Relaxed structures from a DFT study of H at the coincidence interface of Rh(111) with O-terminated α-quartz SiO2(0001)

They can include metastable forms and reference structures, such as a clean host or a free molecule. Learned potentials proposed many of the starting structures, and made any amorphous part.

A slab (HO48Rh91Si20, net moment 3.6 μB), relaxed in r2SCAN with the first 25 atoms held:
160
Lattice="9.4058 2.3273 0 -6.7184 6.982 0 0 0 39.36" pbc="T T F"
Si 6.759 2.801 15.211
Si -1.368 5.138 15.159
Si 3.538 5.823 15.162
Si 2.086 1.313 15.308
O 3.373 4.377 15.846
O -1.417 3.805 16.044
O 6.399 4.162 15.973
O -1.533 6.417 16.189
O -4.511 6.906 16.183
O 1.36 2.375 16.344
O -0.164 8.589 16.314
O 3.611 6.901 16.414
Rh -2.983 6.443 17.659
Rh 3.714 4.147 17.835
Rh -0.254 1.803 17.93
Rh 5.121 1.808 17.916
Rh 1.062 4.144 17.946
Rh 6.403 4.155 17.924
Rh -0.327 6.392 17.92
Rh 5.032 6.444 17.935
Rh -5.687 6.505 17.917
Rh 1.053 8.769 17.938
Rh 2.431 1.874 18.037
Rh -1.655 4.065 17.965
Rh 2.333 6.461 17.959
O -1.007 1.521 6.522
O 3.759 2.568 6.519
O -4.148 4.897 6.537
O 0.379 6.107 6.496
O 3.198 3.739 7.467
O -4.703 6.043 7.519
O -0.066 7.268 7.519
O -1.517 2.644 7.556
Si 0.858 6.035 8.04
Si -0.591 1.414 8.083
Si 4.125 2.559 8.095
Si -3.802 4.827 8.117
O 2.367 6.276 8.488
O 0.896 1.686 8.584
O 5.584 2.907 8.632
O -2.352 5.136 8.694
O 3.456 1.509 9.119
O 8.156 2.642 9.064
O 0.229 5.002 9.103
O 4.897 6.101 9.112
Si 1.97 1.363 9.74
Si 6.69 2.545 9.745
Si 3.394 5.959 9.688
Si -1.22 4.814 9.789
O -1.295 3.298 10.35
O 3.216 4.477 10.313
O -4.935 6.851 10.317
O -0.269 8.047 10.332
O 3.127 7.01 10.889
O 1.786 2.4 10.973
O 6.606 3.58 10.983
O -1.406 5.822 11.04
Si -5.676 6.041 11.509
Si -2.097 2.579 11.566
Si 2.479 3.736 11.558
Si -0.882 7.244 11.596
O -3.242 3.575 12.083
O 1.359 4.683 12.221
O 2.533 9.225 12.166
O -2.12 8.007 12.301
O 3.557 3.38 12.705
O -4.617 5.712 12.67
O 0.304 7.034 12.674
O -1.086 2.243 12.788
Si -3.703 4.543 13.283
Si -0.312 0.955 13.397
Si 4.354 2.174 13.424
Si 1.047 5.782 13.367
O 5.796 2.666 13.923
O 1.147 1.294 13.987
O -2.453 5.268 13.987
O 2.384 6.27 14.118
O 4.922 5.984 14.359
O 0.096 5.161 14.494
O 8.266 2.674 14.641
O 3.553 1.639 14.725
Rh 5.075 3.373 20.045
Rh 7.77 3.384 20.047
Rh 1.03 5.691 20.043
Rh 1.055 1.026 20.118
Rh 3.757 1.039 20.054
Rh -3.013 3.374 20.059
Rh -0.312 3.373 20.117
Rh 2.403 3.378 20.122
Rh -4.313 5.701 20.071
Rh -1.671 5.695 20.061
Rh 3.727 5.69 20.123
Rh -0.295 8.009 20.128
Rh 2.404 8.039 20.06
Rh -1.639 2.572 22.278
Rh 1.047 2.579 22.291
Rh 3.739 2.574 22.259
Rh 6.426 2.575 22.284
Rh 9.106 2.571 22.259
Rh -2.988 4.915 22.253
Rh -0.308 4.9 22.288
Rh 2.388 4.91 22.282
Rh 5.078 4.9 22.269
Rh -4.326 7.229 22.268
Rh -1.629 7.231 22.293
Rh 1.043 7.224 22.276
Rh 3.733 7.228 22.298
Rh -0.296 1.799 24.473
Rh 2.394 1.797 24.477
Rh 5.077 1.8 24.479
Rh -1.647 4.126 24.472
Rh 1.043 4.13 24.478
Rh 3.736 4.121 24.468
Rh 6.421 4.128 24.469
Rh -5.671 6.456 24.474
Rh -2.985 6.453 24.47
Rh -0.298 6.455 24.483
Rh 2.393 6.459 24.477
Rh 5.08 6.453 24.475
Rh 1.047 8.787 24.475
Rh 1.047 1.031 26.677
Rh 3.737 1.025 26.674
Rh -2.982 3.357 26.672
Rh -0.297 3.353 26.688
Rh 2.394 3.359 26.671
Rh 5.077 3.355 26.676
Rh 7.764 3.352 26.68
Rh -4.331 5.68 26.68
Rh -1.635 5.681 26.678
Rh 1.047 5.681 26.67
Rh 3.732 5.684 26.68
Rh -0.295 8.011 26.694
Rh 2.391 8.013 26.678
Rh -1.642 2.577 28.864
Rh 1.048 2.579 28.856
Rh 3.736 2.578 28.854
Rh 6.424 2.582 28.869
Rh 9.11 2.582 28.86
Rh -2.983 4.904 28.852
Rh -0.296 4.907 28.858
Rh 2.392 4.906 28.853
Rh 5.082 4.904 28.855
Rh -4.327 7.234 28.854
Rh -1.641 7.233 28.858
Rh 1.051 7.236 28.857
Rh 3.736 7.235 28.86
Rh -0.268 1.82 31.034
Rh 2.39 1.804 31.007
Rh 5.066 1.795 31.013
Rh -1.643 4.146 31.013
Rh 1.048 4.137 31.008
Rh 3.729 4.127 31.008
Rh 6.393 4.145 31.038
Rh -5.66 6.449 31.011
Rh -2.983 6.459 31.008
Rh -0.298 6.456 31.009
Rh 2.395 6.456 31.009
Rh 5.078 6.458 31.009
Rh 1.051 8.754 31.037
H 7.768 3.355 31.982
